Relaxed surfaces of BaSe5Sc8As5 (P2/m)

Miller indices refer to the conventional cell with roughly a = 6.7 Å, b = 3.9 Å, c = 17.3 Å, beta = 97.4°. A slab's termination, or an adsorbate's site, needn't be the most stable one. Unless it was free, the lattice is the bulk crystal's, which may come from another functional.

A (001) slab with As5Sc8Se5 beyond the crystal's formula (As10BaSc16Se10), relaxed in r2SCAN:
37
Lattice="3.9156 0 0 0 6.6946 0 0 0 45.4117" pbc="T T F"
Se 0 0.006 7.908
Se 1.958 3.35 7.896
Sc 1.958 1.117 9.238
Sc 0 4.449 9.22
As 0 2.225 11.025
As 1.958 5.576 10.99
Sc 0 6.648 12.411
Sc 1.958 3.37 12.466
Se 1.958 1.112 14.165
As 0 4.458 14.163
Sc 1.958 5.543 15.725
Sc 0 2.267 15.762
As 1.958 3.34 17.315
As 0 6.69 17.303
Sc 1.958 1.118 18.913
Sc 0 4.44 18.907
Se 0 2.238 20.408
Se 1.958 5.545 20.425
Ba 0 0 22.706
Se 1.958 1.149 24.987
Se 0 4.456 25.003
Sc 0 2.255 26.505
Sc 1.958 5.576 26.498
As 0 0.004 28.109
As 1.958 3.355 28.096
Sc 0 4.428 29.65
Sc 1.958 1.151 29.687
As 0 2.237 31.249
Se 1.958 5.583 31.247
Sc 1.958 3.324 32.946
Sc 0 0.047 33.001
As 1.958 1.118 34.422
As 0 4.47 34.387
Sc 0 2.245 36.191
Sc 1.958 5.578 36.174
Se 1.958 3.344 37.515
Se 0 6.689 37.503
